Relaxed surfaces of TaTe5 (Cmcm)

Miller indices refer to the conventional cell with roughly a = 3.8 Å, b = 14.6 Å, c = 13.6 Å. A slab's termination, or an adsorbate's site, needn't be the most stable one. Unless it was free, the lattice is the bulk crystal's, which may come from another functional.

A (010) slab (4 Ta and 20 Te atoms), relaxed in r2SCAN+D4:
24
Lattice="3.8188 0 0 0 13.9599 0 0 0 26.9503" pbc="T T F"
Te 0 9.105 7.457
Te 0 11.835 7.457
Te 1.909 3.49 8.447
Ta 1.909 10.47 9.145
Te 0 0.947 9.172
Te 0 6.033 9.172
Te 1.909 7.923 10.546
Te 1.909 13.016 10.546
Ta 0 3.49 10.567
Te 0 10.47 11.258
Te 1.909 2.119 12.244
Te 1.909 4.861 12.244
Te 1.909 9.099 14.706
Te 1.909 11.841 14.706
Te 0 3.49 15.693
Te 1.909 0.943 16.404
Te 1.909 6.036 16.404
Ta 0 10.47 16.383
Ta 1.909 3.49 17.806
Te 0 7.927 17.779
Te 0 13.013 17.779
Te 1.909 10.47 18.503
Te 0 2.125 19.493
Te 0 4.855 19.493

A (041) slab (6 Ta and 30 Te atoms), relaxed in r2SCAN+D4:
36
Lattice="3.8188 0 0 1.9094 28.8453 0 0 0 29.0058" pbc="T T F"
Te 1.909 26.746 8.041
Te 3.819 0.9 8.15
Ta 3.819 28.234 9.553
Te 1.909 2.169 10.369
Te 1.909 23.782 10.386
Te 3.819 21.087 10.456
Te 1.909 15.472 11.012
Te 3.819 25.879 11.268
Te 1.909 12.834 11.676
Te 1.909 28.378 11.703
Te 1.909 18.853 11.922
Ta 1.909 21.724 12.474
Ta 3.819 14.565 12.987
Te 3.819 17.378 13.72
Te 3.819 23.51 13.689
Te 3.819 7.536 13.969
Te 1.909 10.211 14.07
Te 1.909 1.736 14.533
Te 3.819 20.882 14.472
Te 3.819 12.408 14.936
Te 1.909 15.082 15.037
Te 1.909 5.241 15.286
Te 3.819 27.954 15.317
Ta 1.909 8.053 16.019
Ta 3.819 0.894 16.532
Te 3.819 3.765 17.084
Te 3.819 9.784 17.33
Te 1.909 23.086 17.302
Te 3.819 25.584 17.738
Te 3.819 7.146 17.994
Te 1.909 1.532 18.55
Te 3.819 20.45 18.637
Te 1.909 27.681 18.619
Ta 3.819 23.23 19.453
Te 1.909 21.718 20.856
Te 1.909 24.718 20.965

A (021) slab (4 Ta and 20 Te atoms), relaxed in r2SCAN+D4:
24
Lattice="3.8188 0 0 1.9094 15.7294 0 0 0 30.0731" pbc="T T F"
Te 3.819 2.929 7.983
Te 1.909 15.709 8.526
Ta 1.909 1.76 9.682
Te 1.909 4.653 9.863
Te 1.909 13.336 11.464
Te 3.819 2.352 11.76
Te 3.819 15.565 11.862
Te 3.819 10.681 12.13
Te 1.909 5.3 13.978
Te 1.909 8.841 14.015
Ta 1.909 11.769 13.952
Te 3.819 13.78 14.743
Te 1.909 2.92 15.33
Ta 3.819 4.93 16.121
Te 3.819 7.858 16.058
Te 3.819 11.399 16.095
Te 1.909 6.018 17.943
Te 1.909 1.134 18.211
Te 1.909 14.347 18.313
Te 3.819 3.363 18.609
Te 3.819 12.046 20.21
Ta 3.819 14.939 20.392
Te 3.819 0.991 21.547
Te 1.909 13.77 22.09
